Relaxed structures: CsVSSe2

In CsVSSe2, a fraction x of the S atoms was replaced by Te. Every composition used one cell of 10 atoms with 2 of these sites, and the atoms and the lattice relaxed.

CsVSSe2 (P-1), spin-polarized, relaxed in vdW-DF2 (VASP):
{"group": "P-1", "cell": {"a": 6.316, "b": 7.765, "c": 8.076, "alpha": 103.21, "beta": 112.82, "gamma": 107.2}, "sites": [["Cs", "2i", 0.1388, 0.1729, 0.8686], ["S", "2i", 0.4885, 0.4183, 0.6753], ["Se", "2i", 0.1296, 0.6493, 0.7641], ["Se", "2i", 0.4105, 0.9242, 0.5998], ["V", "2i", 0.2887, 0.5632, 0.4958]]}

CsVSSe2 (P-1), spin-polarized, relaxed in N12 (VASP):
{"group": "P-1", "cell": {"a": 5.889, "b": 7.368, "c": 8.122, "alpha": 63.83, "beta": 69.94, "gamma": 73.94}, "sites": [["Cs", "2i", 0.2707, 0.8131, 0.8671], ["S", "2i", 0.1727, 0.4241, 0.3214], ["Se", "2i", 0.1868, 0.9226, 0.4127], ["Se", "2i", 0.3902, 0.3444, 0.7464], ["V", "2i", 0.2075, 0.5595, 0.5026]]}

CsVSSe2 (P-1), spin-polarized, relaxed in LDA (CP2K):
{"group": "P-1", "cell": {"a": 5.827, "b": 7.222, "c": 7.547, "alpha": 65.83, "beta": 68.31, "gamma": 74.87}, "sites": [["Cs", "2i", 0.2579, 0.8234, 0.8774], ["S", "2i", 0.1799, 0.4125, 0.3097], ["Se", "2i", 0.1956, 0.9234, 0.4001], ["Se", "2i", 0.3727, 0.3514, 0.7678], ["V", "2i", 0.212, 0.5586, 0.5011]]}

Cs2V2TeSSe4 (P1), relaxed in N12 (VASP) (doubtful: it relaxed to a cell whose proportions differ from the given one's by over 8%):
10
Lattice="5.9699 0.0528 0.7201 -2.1544 6.9982 -0.3845 -0.6823 -3.7895 7.5884" pbc="T T T"
Cs 1.216 1.724 1.425
Se 0.398 5.394 1.911
S 3.307 4.182 2.71
V -1.122 4.685 3.503
Se 3.931 0.808 3.565
Se -0.808 2.413 4.2
V 4.143 -1.493 4.255
Te -0.291 -0.804 5.429
Se 2.647 -2.239 5.863
Cs 2.246 1.638 6.759

Cs2V2TeSSe4 (P1), relaxed in HSE06 (our DFT code):
10
Lattice="6.1037 0.1447 0.814 -2.091 7.0961 -0.51 -0.6418 -3.9722 7.5854" pbc="T T T"
Cs 1.352 1.734 1.359
Se 0.51 5.497 1.939
S 3.493 4.227 2.689
V -1.125 4.676 3.392
Se 4.064 0.86 3.617
Se -0.759 2.381 4.072
V 4.372 -1.456 4.36
Te -0.233 -0.816 5.438
Se 2.798 -2.403 5.806
Cs 2.383 1.644 6.775

Cs2V2TeSSe4 (P1), relaxed in HISS (our DFT code):
10
Lattice="6.0922 0.1633 0.8144 -2.0625 7.0679 -0.5327 -0.645 -3.9886 7.5262" pbc="T T T"
Cs 1.382 1.72 1.34
Se 0.534 5.462 1.905
S 3.519 4.219 2.642
V -1.104 4.637 3.355
Se 4.077 0.873 3.581
Se -0.749 2.34 4.032
V 4.369 -1.445 4.318
Te -0.246 -0.846 5.405
Se 2.79 -2.384 5.764
Cs 2.351 1.637 6.698

Cs2V2TeSSe4 (P1), relaxed in LDA (CP2K):
10
Lattice="5.9787 0.1163 0.5967 -2.0347 6.8886 -0.6886 -0.815 -4.1353 7.1378" pbc="T T T"
Cs 1.178 1.472 1.12
Se 0.398 5.079 1.317
S 3.361 3.894 2.134
V -1.058 4.44 3.002
Se 3.914 0.638 3.065
Se -0.795 2.213 3.812
V 4.068 -1.622 3.887
Te -0.35 -0.855 5.131
Se 2.657 -2.346 5.582
Cs 2.272 1.435 6.179

CsVTeSe2 (P-1), relaxed in PBEsol (our DFT code) (doubtful: two programs disagree under PBEsol):
{"group": "P-1", "cell": {"a": 6.235, "b": 7.316, "c": 7.855, "alpha": 67.84, "beta": 76.68, "gamma": 72.66}, "sites": [["Cs", "2i", 0.31, 0.8765, 0.8345], ["Se", "2i", 0.1694, 0.9196, 0.4082], ["Se", "2i", 0.4321, 0.3628, 0.7467], ["Te", "2i", 0.1265, 0.4436, 0.2641], ["V", "2i", 0.2393, 0.5591, 0.4922]]}

CsVTeSe2 (P-1), relaxed in LDA (CP2K):
{"group": "P-1", "cell": {"a": 6.27, "b": 7.303, "c": 7.424, "alpha": 68.79, "beta": 75.0, "gamma": 72.75}, "sites": [["Cs", "2i", 0.3041, 0.8902, 0.8376], ["Se", "2i", 0.1725, 0.9186, 0.3996], ["Se", "2i", 0.4186, 0.3668, 0.7567], ["Te", "2i", 0.1342, 0.4376, 0.2548], ["V", "2i", 0.2438, 0.5618, 0.4877]]}
